Relaxed surfaces of SrRhAsF (P4/nmm)

Miller indices refer to the conventional cell with roughly a = 4.1 Å, c = 8.6 Å. A slab's termination, or an adsorbate's site, needn't be the most stable one. Unless it was free, the lattice is the bulk crystal's, which may come from another functional.

A (001) slab (4 As, 4 F, 4 Rh and 4 Sr atoms), relaxed in RPBE with the first 9 atoms held:
16
Lattice="5.9733 0 0 0 5.9733 0 0 0 24.1854" pbc="T T F"
Sr 4.48 2.987 6.942
As 4.48 0 8.067
As 1.493 2.987 8.067
Rh 0 1.493 9.414
Rh 2.987 1.493 9.414
Rh 0 4.48 9.414
Rh 2.987 4.48 9.414
As 1.493 0 10.72
As 4.48 2.987 10.72
Sr 4.48 0 12.497
Sr 1.493 2.987 12.497
F 0.059 1.435 13.817
F 2.928 1.435 13.817
F 0.059 4.539 13.817
F 2.928 4.539 13.817
Sr 1.493 0 14.961

A (001) slab with C added as an adsorbate (4 As, 1 C, 4 F, 4 Rh and 4 Sr atoms), relaxed in RPBE with the first 9 atoms held:
17
Lattice="5.9733 0 0 0 5.9733 0 0 0 24.1854" pbc="T T F"
Sr 1.493 0 6.846
F 0.054 1.44 7.961
F 2.933 1.44 7.961
F 0.054 4.534 7.961
F 2.933 4.534 7.961
Sr 4.48 0 9.307
Sr 1.493 2.987 9.307
As 1.493 0 10.966
As 4.48 2.987 10.966
Rh 2.999 1.492 12.259
Rh 5.961 1.492 12.26
Rh 2.999 4.481 12.259
Rh 5.961 4.481 12.26
As 4.48 0 13.536
As 1.494 2.986 13.669
Sr 4.479 2.986 15.124
C 1.498 2.985 15.469

A (001) slab with CH3 added as an adsorbate (4 As, 1 C, 4 F, 3 H, 4 Rh and 4 Sr atoms), relaxed in RPBE with the first 9 atoms held:
20
Lattice="5.9733 0 0 0 5.9733 0 0 0 24.1854" pbc="T T F"
Sr 1.493 0 6.846
F 0.054 1.44 7.961
F 2.933 1.44 7.961
F 0.054 4.534 7.961
F 2.933 4.534 7.961
Sr 4.48 0 9.307
Sr 1.493 2.987 9.307
As 1.493 0 10.966
As 4.48 2.987 10.966
Rh 2.989 1.493 12.287
Rh 5.971 1.49 12.282
Rh 2.989 4.48 12.287
Rh 5.971 4.483 12.282
As 1.49 2.986 13.564
As 4.479 5.972 13.593
Sr 4.467 2.982 15.244
H 1.895 2.054 16.833
H 1.895 3.839 16.879
C 2.541 2.943 16.978
H 2.868 2.915 18.035

A (001) slab with CH3 added as an adsorbate (4 As, 1 C, 4 F, 3 H, 4 Rh and 4 Sr atoms), relaxed in RPBE with the first 9 atoms held:
20
Lattice="5.9733 0 0 0 5.9733 0 0 0 24.1854" pbc="T T F"
Sr 1.493 0 6.846
F 0.054 1.44 7.961
F 2.933 1.44 7.961
F 0.054 4.534 7.961
F 2.933 4.534 7.961
Sr 4.48 0 9.307
Sr 1.493 2.987 9.307
As 1.493 0 10.966
As 4.48 2.987 10.966
Rh 0.002 1.491 12.281
Rh 2.985 1.491 12.281
Rh 0.002 4.482 12.281
Rh 2.985 4.482 12.281
As 4.48 -0.001 13.574
As 1.494 2.987 13.574
Sr 4.483 2.984 15.195
C 4.427 3.039 17.744
H 3.695 3.771 18.131
H 4.155 2.055 18.166
H 5.411 3.312 18.166

A (001) slab with CH3 added as an adsorbate (4 As, 1 C, 4 F, 3 H, 4 Rh and 4 Sr atoms), relaxed in RPBE with the first 9 atoms held:
20
Lattice="5.9733 0 0 0 5.9733 0 0 0 24.1854" pbc="T T F"
Sr 4.48 2.987 6.942
As 4.48 0 8.067
As 1.493 2.987 8.067
Rh 0 1.493 9.414
Rh 2.987 1.493 9.414
Rh 0 4.48 9.414
Rh 2.987 4.48 9.414
As 1.493 0 10.72
As 4.48 2.987 10.72
Sr 4.471 0 12.717
Sr 1.491 2.987 12.717
F 0.06 1.427 13.868
F 2.915 1.428 13.88
F 0.06 4.546 13.869
F 2.915 4.545 13.88
Sr 1.478 0 15.252
C 1.324 0.007 17.934
H 0.262 5.921 18.215
H 1.768 0.939 18.314
H 1.871 5.11 18.326

A (001) slab (4 As, 4 F, 4 Rh and 4 Sr atoms), relaxed in RPBE with the first 9 atoms held:
16
Lattice="5.9733 0 0 0 5.9733 0 0 0 24.1854" pbc="T T F"
Sr 1.493 0 6.846
F 0.054 1.44 7.961
F 2.933 1.44 7.961
F 0.054 4.534 7.961
F 2.933 4.534 7.961
Sr 4.48 0 9.307
Sr 1.493 2.987 9.307
As 1.493 0 10.966
As 4.48 2.987 10.966
Rh 0.005 1.488 12.292
Rh 2.981 1.488 12.292
Rh 0.005 4.485 12.292
Rh 2.981 4.485 12.292
As 4.48 0 13.634
As 1.493 2.987 13.635
Sr 4.48 2.987 14.749
